Relaxed structures: Fm-3m Ir(111) on Pm-3m TmMg(111)

4 cells of Ir(111) on 1 of TmMg(111), with [1-10] along [10-1]; the film is strained by −2.5% and −2.5% in the plane and +1.4% along its normal. The learned potential PET-MAD placed the film on the substrate, for up to three pairs of terminations. DFT then relaxed up to 6 Å on each side of the interface, with the rest of the substrate held and the rest of the film rigid, and the same atoms of each slab alone.

The interface (Ir24Mg6Tm6), relaxed in r2SCAN+rVV10:
36
Lattice="5.2836 0 0 -2.6418 4.5758 0 0 0 38.4" pbc="T T F"
Mg -0.001 3.045 6.823
Tm 2.64 1.518 7.867
Mg 2.641 4.569 8.668
Tm -0.002 3.047 9.891
Mg 2.645 1.525 11.061
Tm 0 0 12.114
Mg 0 3.051 13.193
Tm 2.647 1.521 14.469
Mg 5.281 0 15.155
Tm 0.002 3.047 16.606
Mg 2.637 1.524 18.039
Tm 2.639 4.574 18.188
Ir 0.003 3.047 19.3
Ir 1.337 0.779 20.393
Ir 3.935 0.776 20.377
Ir 2.634 3.025 20.393
Ir -1.304 2.293 22.579
Ir 1.303 2.295 22.59
Ir 0.001 4.554 22.579
Ir 2.64 4.574 22.577
Ir -0.001 1.524 24.832
Ir 2.644 1.522 24.812
Ir -1.324 3.812 24.829
Ir 1.319 3.811 24.832
Ir 1.32 0.76 27.068
Ir 3.962 0.76 27.068
Ir -0.001 3.048 27.068
Ir 2.641 3.048 27.068
Ir -1.318 2.284 29.294
Ir 1.324 2.284 29.294
Ir -2.639 4.572 29.294
Ir 0.003 4.572 29.294
Ir 0.003 1.522 31.496
Ir 2.645 1.522 31.496
Ir -1.317 3.81 31.496
Ir 1.324 3.81 31.496

The strained slab of Fm-3m Ir(111) alone (Ir24), relaxed in r2SCAN+rVV10:
24
Lattice="5.2836 0 0 -2.6418 4.5758 0 0 0 25.6" pbc="T T F"
Ir 1.306 0.767 7.244
Ir 3.948 0.767 7.244
Ir -0.015 3.055 7.244
Ir 2.627 3.055 7.243
Ir 1.322 2.283 9.444
Ir 3.964 2.283 9.445
Ir 0.001 4.57 9.445
Ir 2.643 4.57 9.445
Ir 0.008 1.517 11.678
Ir 2.65 1.517 11.678
Ir -1.313 3.805 11.678
Ir 1.329 3.805 11.678
Ir 1.317 0.761 13.927
Ir 3.959 0.761 13.927
Ir -0.004 3.049 13.927
Ir 2.638 3.049 13.927
Ir 1.32 2.285 16.154
Ir 3.962 2.285 16.154
Ir -0.001 4.573 16.154
Ir 2.641 4.573 16.154
Ir 0 1.523 18.355
Ir 2.642 1.523 18.355
Ir -1.321 3.811 18.355
Ir 1.321 3.811 18.355

The interface (Ir24Mg6Tm6), relaxed in r2SCAN+rVV10:
36
Lattice="5.2836 0 0 -2.6418 4.5758 0 0 0 38.4" pbc="T T F"
Tm 2.638 4.57 6.793
Mg 0 3.048 7.829
Tm 2.642 1.521 8.849
Mg 2.642 4.574 9.989
Tm -0.003 3.049 11.104
Mg 2.642 1.525 12.203
Tm 0 0 13.282
Mg -0.006 3.053 14.429
Tm 2.643 1.523 15.236
Mg 2.643 4.571 16.82
Tm -0.004 3.048 18.092
Mg 2.64 1.521 18.284
Ir -2.635 4.565 19.621
Ir -1.311 2.271 20.432
Ir 1.32 2.282 20.417
Ir 0.013 4.566 20.431
Ir 1.306 0.749 22.621
Ir 3.974 0.749 22.64
Ir 2.64 3.06 22.62
Ir 0 3.044 22.66
Ir -0.002 1.519 24.884
Ir 2.637 1.521 24.856
Ir -1.323 3.807 24.878
Ir 1.319 3.808 24.884
Ir 1.318 2.282 27.117
Ir 3.96 2.282 27.117
Ir -0.003 4.57 27.117
Ir 2.639 4.57 27.117
Ir 1.321 0.759 29.343
Ir 3.963 0.759 29.343
Ir 0 3.047 29.343
Ir 2.642 3.047 29.343
Ir 0 1.522 31.545
Ir 2.642 1.522 31.545
Ir -1.321 3.81 31.545
Ir 1.321 3.81 31.545
